Relaxed structures from a DFT study of a free-standing (011) film of 8 cation layers cut from monoclinic (P21/c) HfO2; with 2 H2O taken up on each face per 37 Å² cell

They can include metastable forms, forms that only their symmetry keeps from distorting, and reference structures, such as a clean host or a free molecule. Many lattices were held, and may come from another functional. Learned potentials proposed many of the starting structures, and made any amorphous part.

A film (8 H, 16 Hf and 36 O atoms), relaxed in r2SCAN+rVV10:
60
Lattice="5.0868 0 0 0.8486 7.3276 0 0 0 31.7" pbc="T T F"
H 2.344 3.455 7.018
H 1.405 0.365 7.091
O 2.59 4.167 7.614
O 1.234 1.111 7.671
H 4.003 0.133 8.333
H 5.135 2.896 8.49
O 3.465 0.076 9.127
O 0.547 2.954 9.316
Hf 2.193 4.443 9.511
Hf 1.675 0.989 9.636
O 1.58 6.383 9.579
O 2.867 2.585 10.267
O 3.938 4.912 10.341
Hf 5.091 6.493 10.931
O 0.175 1.121 11.19
Hf 4.577 3.109 11.292
O 1.068 4.563 11.396
O 2.509 0.127 11.477
O 3.441 3.697 12.84
O 5.704 6.527 12.972
Hf 1.345 0.671 13.051
O 0.662 2.693 13.156
Hf 1.721 4.639 13.414
O 3.048 1.237 14.028
O 2.909 6.205 13.963
Hf 4.205 2.794 14.641
O 5.251 4.737 14.885
Hf 4.63 6.773 14.918
O 0.26 0.916 15.031
O 2.466 3.737 15.204
O 2.628 0.014 16.492
O 4.836 2.835 16.665
Hf 1.314 4.306 16.778
O 5.779 6.341 16.811
Hf 0.89 0.957 17.055
O 2.047 2.514 17.668
O 3.035 4.873 17.732
Hf 4.223 6.44 18.282
O 4.432 1.058 18.54
Hf 3.751 3.08 18.644
O 5.327 4.552 18.724
O 1.654 0.053 18.856
O 2.587 3.624 20.218
O 4.877 6.516 20.3
Hf 0.52 0.642 20.404
O 4.922 2.63 20.505
Hf 0.854 4.585 20.764
O 2.229 1.165 21.431
O 2.006 6.167 21.358
Hf 3.421 2.762 22.059
O 4.364 4.695 22.115
Hf 3.754 6.635 22.185
O 4.55 0.799 22.379
O 1.631 3.674 22.569
H 5.045 0.859 23.206
H 1.089 3.613 23.361
O 3.869 2.642 24.023
O 3.376 6.904 24.086
H 3.699 3.39 24.602
H 2.771 0.289 24.682

A film (8 H, 16 Hf and 36 O atoms), relaxed in r2SCAN+rVV10:
60
Lattice="5.0868 0 0 0.8486 7.3276 0 0 0 31.8" pbc="T T F"
H 2.641 4.879 6.991
H 1.51 1.685 7.157
O 1.27 0.966 7.747
O 2.61 4.241 7.705
H 3.924 0.015 8.404
H 5.066 2.919 8.624
O 3.476 0.065 9.253
O 0.536 2.954 9.412
Hf 2.183 4.426 9.618
Hf 1.661 0.957 9.71
O 1.574 6.361 9.696
O 2.871 2.563 10.315
O 3.912 4.898 10.478
Hf 5.08 6.48 11.047
O 0.174 1.106 11.289
Hf 4.565 3.086 11.398
O 1.054 4.54 11.508
O 2.515 0.136 11.588
O 3.415 3.645 12.942
O 5.698 6.511 13.082
Hf 1.339 0.65 13.155
O 0.647 2.668 13.266
Hf 1.711 4.615 13.524
O 2.909 6.177 14.052
O 3.028 1.211 14.159
Hf 4.194 2.765 14.751
O 5.24 4.71 14.99
Hf 4.619 6.745 15.029
O 0.248 0.886 15.144
O 2.462 3.723 15.314
O 3.459 7.294 16.603
O 4.825 2.805 16.775
Hf 1.303 4.272 16.888
O 5.766 6.306 16.924
Hf 0.879 0.922 17.166
O 2.041 2.477 17.767
O 3.019 4.837 17.855
Hf 4.21 6.402 18.394
O 4.421 1.021 18.649
Hf 3.739 3.042 18.756
O 5.315 4.512 18.837
O 1.646 0.024 18.969
O 2.571 3.574 20.33
O 4.864 6.478 20.413
Hf 0.508 0.601 20.517
O 4.909 2.588 20.618
Hf 0.842 4.543 20.876
O 1.997 6.123 21.463
O 2.212 1.123 21.553
Hf 3.408 2.718 22.172
O 4.352 4.652 22.223
Hf 3.741 6.591 22.298
O 4.536 0.753 22.493
O 1.622 3.638 22.684
H 5.03 0.817 23.321
H 1.076 3.568 23.472
O 3.87 2.605 24.133
O 3.364 6.845 24.201
H 3.702 3.355 24.709
H 2.755 0.22 24.809

A film (8 H, 16 Hf and 36 O atoms), relaxed in r2SCAN+rVV10:
60
Lattice="5.0868 0 0 0.8486 7.3276 0 0 0 31.9" pbc="T T F"
H 2.365 3.499 7.013
H 1.408 0.363 7.11
O 2.602 4.199 7.624
O 1.24 1.113 7.686
H 4.02 0.144 8.349
H 5.155 2.902 8.5
O 3.479 0.081 9.141
O 0.564 2.964 9.327
Hf 2.208 4.454 9.524
Hf 1.692 1 9.649
O 1.596 6.394 9.6
O 2.888 2.596 10.267
O 3.951 4.924 10.36
Hf 5.105 6.504 10.947
O 0.191 1.131 11.204
Hf 4.592 3.116 11.303
O 1.083 4.568 11.409
O 2.529 0.149 11.493
O 3.448 3.686 12.85
O 5.717 6.533 12.987
Hf 1.357 0.675 13.068
O 0.676 2.697 13.175
Hf 1.737 4.644 13.428
O 2.932 6.208 13.957
O 3.05 1.241 14.062
Hf 4.217 2.793 14.652
O 5.266 4.737 14.898
Hf 4.642 6.774 14.937
O 0.267 0.913 15.054
O 2.496 3.766 15.218
O 3.46 7.304 16.503
O 4.841 2.831 16.681
Hf 1.32 4.301 16.785
O 5.776 6.335 16.834
Hf 0.897 0.943 17.094
O 2.075 2.505 17.63
O 3.015 4.863 17.796
Hf 4.207 6.432 18.296
O 4.423 1.042 18.567
Hf 3.768 3.056 18.629
O 5.343 4.522 18.726
O 1.673 0.094 18.898
O 2.577 3.475 20.237
O 4.869 6.441 20.288
Hf 0.468 0.601 20.489
O 4.96 2.631 20.499
Hf 0.874 4.561 20.751
O 2.065 6.104 21.295
O 2.057 1.192 21.635
Hf 3.464 2.674 21.979
O 4.42 4.65 22.09
Hf 3.799 6.65 22.19
O 4.41 0.778 22.287
O 1.812 3.728 22.807
H 2.074 4.528 23.292
H 0.41 3.211 23.621
O 4.659 2.747 23.911
H 4.92 1.813 23.968
O 3.216 6.43 24.062
H 3.556 6.088 24.887
